Relaxed structures: VNi6Si

The amount of Pt in VNi6Si was varied, by putting it in place of one Ni atom (next to 8 Ni and 4 Si) in cells of 32, 16 and 8 atoms. In each cell the atoms and the lattice relaxed.

VNi6Si (P4/mmm), relaxed in LDA (Quantum ESPRESSO):
{"group": "P4/mmm", "cell": {"a": 3.454, "c": 6.881}, "sites": [["Ni", "1c", 0.5, 0.5, 0], ["Ni", "1d", 0.5, 0.5, 0.5], ["Ni", "4i", 0, 0.5, 0.2503], ["Si", "1b", 0, 0, 0.5], ["V", "1a", 0, 0, 0]]}

VNi6Si (P4/mmm), relaxed in r2SCAN+rVV10 (our DFT code):
{"group": "P4/mmm", "cell": {"a": 3.488, "c": 6.935}, "sites": [["Ni", "1c", 0.5, 0.5, 0], ["Ni", "1d", 0.5, 0.5, 0.5], ["Ni", "4i", 0, 0.5, 0.2511], ["Si", "1b", 0, 0, 0.5], ["V", "1a", 0, 0, 0]]}

VNi6Si (P4/mmm), relaxed in HSE06 (our DFT code):
{"group": "P4/mmm", "cell": {"a": 3.491, "c": 6.95}, "sites": [["Ni", "1c", 0.5, 0.5, 0], ["Ni", "1d", 0.5, 0.5, 0.5], ["Ni", "4i", 0, 0.5, 0.2496], ["Si", "1b", 0, 0, 0.5], ["V", "1a", 0, 0, 0]]}

VNi6Si (P4/mmm), relaxed in HSE12s (our DFT code):
{"group": "P4/mmm", "cell": {"a": 3.463, "c": 6.979}, "sites": [["Ni", "1c", 0.5, 0.5, 0], ["Ni", "1d", 0.5, 0.5, 0.5], ["Ni", "4i", 0, 0.5, 0.2523], ["Si", "1b", 0, 0, 0.5], ["V", "1a", 0, 0, 0]]}

Pt substituting for Ni (next to 8 Ni and 4 Si) in VNi6Si (P4/mmm), 4.17% Pt, relaxed in r2SCAN (our DFT code):
{"group": "I4/mmm", "cell": {"a": 7.025, "c": 14.053}, "sites": [["Ni", "2b", 0, 0, 0.5], ["Ni", "4c", 0, 0.5, 0], ["Ni", "4d", 0, 0.5, 0.25], ["Ni", "4e", 0, 0, 0.2512], ["Ni", "16n", 0, 0.2495, 0.3754], ["Ni", "16n", 0, 0.2537, 0.1283], ["Pt", "2a", 0, 0, 0], ["Si", "8h", 0.244, 0.244, 0.5], ["V", "8f", 0.25, 0.25, 0.25]]}

Pt substituting for Ni (next to 8 Ni and 4 Si) in VNi6Si (P4/mmm), 4.17% Pt, relaxed in PBEsol (our DFT code):
{"group": "I4/mmm", "cell": {"a": 7.007, "c": 14.036}, "sites": [["Ni", "2b", 0, 0, 0.5], ["Ni", "4c", 0, 0.5, 0], ["Ni", "4d", 0, 0.5, 0.25], ["Ni", "4e", 0, 0, 0.251], ["Ni", "16n", 0, 0.2495, 0.3751], ["Ni", "16n", 0, 0.2535, 0.1284], ["Pt", "2a", 0, 0, 0], ["Si", "8h", 0.244, 0.244, 0.5], ["V", "8f", 0.25, 0.25, 0.25]]}

Pt substituting for Ni (next to 8 Ni and 4 Si) in VNi6Si (P4/mmm), 4.17% Pt, relaxed in r2SCAN+rVV10 (our DFT code):
{"group": "I4/mmm", "cell": {"a": 7.005, "c": 14.012}, "sites": [["Ni", "2a", 0, 0, 0], ["Ni", "4c", 0, 0.5, 0], ["Ni", "4d", 0, 0.5, 0.25], ["Ni", "4e", 0, 0, 0.2489], ["Ni", "16n", 0, 0.2495, 0.1246], ["Ni", "16n", 0, 0.2537, 0.3717], ["Pt", "2b", 0, 0, 0.5], ["Si", "8h", 0.244, 0.244, 0], ["V", "8f", 0.25, 0.25, 0.25]]}

Pt substituting for Ni (next to 8 Ni and 4 Si) in VNi6Si (P4/mmm), 4.17% Pt, relaxed in HSE06 (our DFT code):
{"group": "I4/mmm", "cell": {"a": 7.01, "c": 14.038}, "sites": [["Ni", "2a", 0, 0, 0], ["Ni", "4c", 0, 0.5, 0], ["Ni", "4d", 0, 0.5, 0.25], ["Ni", "4e", 0, 0, 0.2486], ["Ni", "16n", 0, 0.2495, 0.1253], ["Ni", "16n", 0, 0.2529, 0.3708], ["Pt", "2b", 0, 0, 0.5], ["Si", "8h", 0.244, 0.244, 0], ["V", "8f", 0.25, 0.25, 0.25]]}

Pt substituting for Ni (next to 8 Ni and 4 Si) in VNi6Si (P4/mmm), 4.17% Pt, relaxed in HSE12s (our DFT code):
{"group": "I4/mmm", "cell": {"a": 6.954, "c": 14.103}, "sites": [["Ni", "2a", 0, 0, 0], ["Ni", "4c", 0, 0.5, 0], ["Ni", "4d", 0, 0.5, 0.25], ["Ni", "4e", 0, 0, 0.2467], ["Ni", "16n", 0, 0.2498, 0.1234], ["Ni", "16n", 0, 0.2524, 0.3713], ["Pt", "2b", 0, 0, 0.5], ["Si", "8h", 0.2439, 0.2439, 0], ["V", "8f", 0.25, 0.25, 0.25]]}

Pt substituting for Ni (next to 8 Ni and 4 Si) in VNi6Si (P4/mmm), 8.33% Pt, relaxed in r2SCAN (our DFT code):
{"group": "I4/mmm", "cell": {"a": 4.999, "c": 14.133}, "sites": [["Ni", "2a", 0, 0, 0], ["Ni", "4e", 0, 0, 0.2506], ["Ni", "16m", 0.2465, 0.2465, 0.1283], ["Pt", "2b", 0, 0, 0.5], ["Si", "4c", 0, 0.5, 0], ["V", "4d", 0, 0.5, 0.25]]}

Pt substituting for Ni (next to 8 Ni and 4 Si) in VNi6Si (P4/mmm), 8.33% Pt, relaxed in PBEsol (our DFT code):
{"group": "I4/mmm", "cell": {"a": 4.985, "c": 14.113}, "sites": [["Ni", "2a", 0, 0, 0], ["Ni", "4e", 0, 0, 0.2506], ["Ni", "16m", 0.2467, 0.2467, 0.1285], ["Pt", "2b", 0, 0, 0.5], ["Si", "4c", 0, 0.5, 0], ["V", "4d", 0, 0.5, 0.25]]}

Pt substituting for Ni (next to 8 Ni and 4 Si) in VNi6Si (P4/mmm), 8.33% Pt, relaxed in r2SCAN+rVV10 (our DFT code):
{"group": "I4/mmm", "cell": {"a": 4.985, "c": 14.088}, "sites": [["Ni", "2a", 0, 0, 0], ["Ni", "4e", 0, 0, 0.2506], ["Ni", "16m", 0.2465, 0.2465, 0.1283], ["Pt", "2b", 0, 0, 0.5], ["Si", "4c", 0, 0.5, 0], ["V", "4d", 0, 0.5, 0.25]]}

Pt substituting for Ni (next to 8 Ni and 4 Si) in VNi6Si (P4/mmm), 8.33% Pt, relaxed in HSE06 (our DFT code):
{"group": "I4/mmm", "cell": {"a": 4.991, "c": 14.1}, "sites": [["Ni", "2a", 0, 0, 0], ["Ni", "4e", 0, 0, 0.2502], ["Ni", "16m", 0.2474, 0.2474, 0.1293], ["Pt", "2b", 0, 0, 0.5], ["Si", "4c", 0, 0.5, 0], ["V", "4d", 0, 0.5, 0.25]]}

Pt substituting for Ni (next to 8 Ni and 4 Si) in VNi6Si (P4/mmm), 8.33% Pt, relaxed in HSE12s (our DFT code):
{"group": "I4/mmm", "cell": {"a": 4.977, "c": 14.027}, "sites": [["Ni", "2a", 0, 0, 0], ["Ni", "4e", 0, 0, 0.2499], ["Ni", "16m", 0.2475, 0.2475, 0.1295], ["Pt", "2b", 0, 0, 0.5], ["Si", "4c", 0, 0.5, 0], ["V", "4d", 0, 0.5, 0.25]]}

Pt substituting for Ni (next to 8 Ni and 4 Si) in VNi6Si (P4/mmm), 16.7% Pt, relaxed in r2SCAN (our DFT code):
8
Lattice="3.5661 0 0 0 3.5661 0 0 0 7.1634" pbc="T T T"
V 0 0 0
Ni 1.783 1.783 0
Ni 1.783 0 1.695
Ni 0 1.783 1.695
Si 0 0 3.582
Pt 1.783 1.783 3.582
Ni 1.783 0 5.469
Ni 0 1.783 5.469

Pt substituting for Ni (next to 8 Ni and 4 Si) in VNi6Si (P4/mmm), 16.7% Pt, relaxed in PBEsol (our DFT code):
8
Lattice="3.5554 0 0 0 3.5554 0 0 0 7.1496" pbc="T T T"
V 0 0 0
Ni 1.778 1.778 0
Ni 1.778 0 1.692
Ni 0 1.778 1.692
Si 0 0 3.575
Pt 1.778 1.778 3.575
Ni 1.778 0 5.457
Ni 0 1.778 5.457

Pt substituting for Ni (next to 8 Ni and 4 Si) in VNi6Si (P4/mmm), 16.7% Pt, relaxed in LDA (Quantum ESPRESSO):
8
Lattice="3.5235 0 0 0 3.5235 0 0 0 7.0789" pbc="T T T"
V 0 0 0
Ni 1.762 1.762 0
Ni 1.762 0 1.671
Ni 0 1.762 1.671
Si 0 0 3.539
Pt 1.762 1.762 3.539
Ni 1.762 0 5.408
Ni 0 1.762 5.408

Pt substituting for Ni (next to 8 Ni and 4 Si) in VNi6Si (P4/mmm), 16.7% Pt, relaxed in r2SCAN+rVV10 (our DFT code):
8
Lattice="3.5566 0 0 0 3.5566 0 0 0 7.1382" pbc="T T T"
V 0 0 0
Ni 1.778 1.778 0
Ni 1.778 0 1.689
Ni 0 1.778 1.689
Si 0 0 3.569
Pt 1.778 1.778 3.569
Ni 1.778 0 5.449
Ni 0 1.778 5.449

Pt substituting for Ni (next to 8 Ni and 4 Si) in VNi6Si (P4/mmm), 16.7% Pt, relaxed in HSE06 (our DFT code):
8
Lattice="3.5632 0 0 0 3.5632 0 0 0 7.1298" pbc="T T T"
V 0 0 0
Ni 1.782 1.782 0
Ni 1.782 0 1.675
Ni 0 1.782 1.675
Si 0 0 3.565
Pt 1.782 1.782 3.565
Ni 1.782 0 5.455
Ni 0 1.782 5.455

Pt substituting for Ni (next to 8 Ni and 4 Si) in VNi6Si (P4/mmm), 16.7% Pt, relaxed in HSE12s (our DFT code):
8
Lattice="3.56 0 0 0 3.56 0 0 0 7.0699" pbc="T T T"
V 0 0 0
Ni 1.78 1.78 0
Ni 1.78 0 1.657
Ni 0 1.78 1.657
Si 0 0 3.535
Pt 1.78 1.78 3.535
Ni 1.78 0 5.413
Ni 0 1.78 5.413
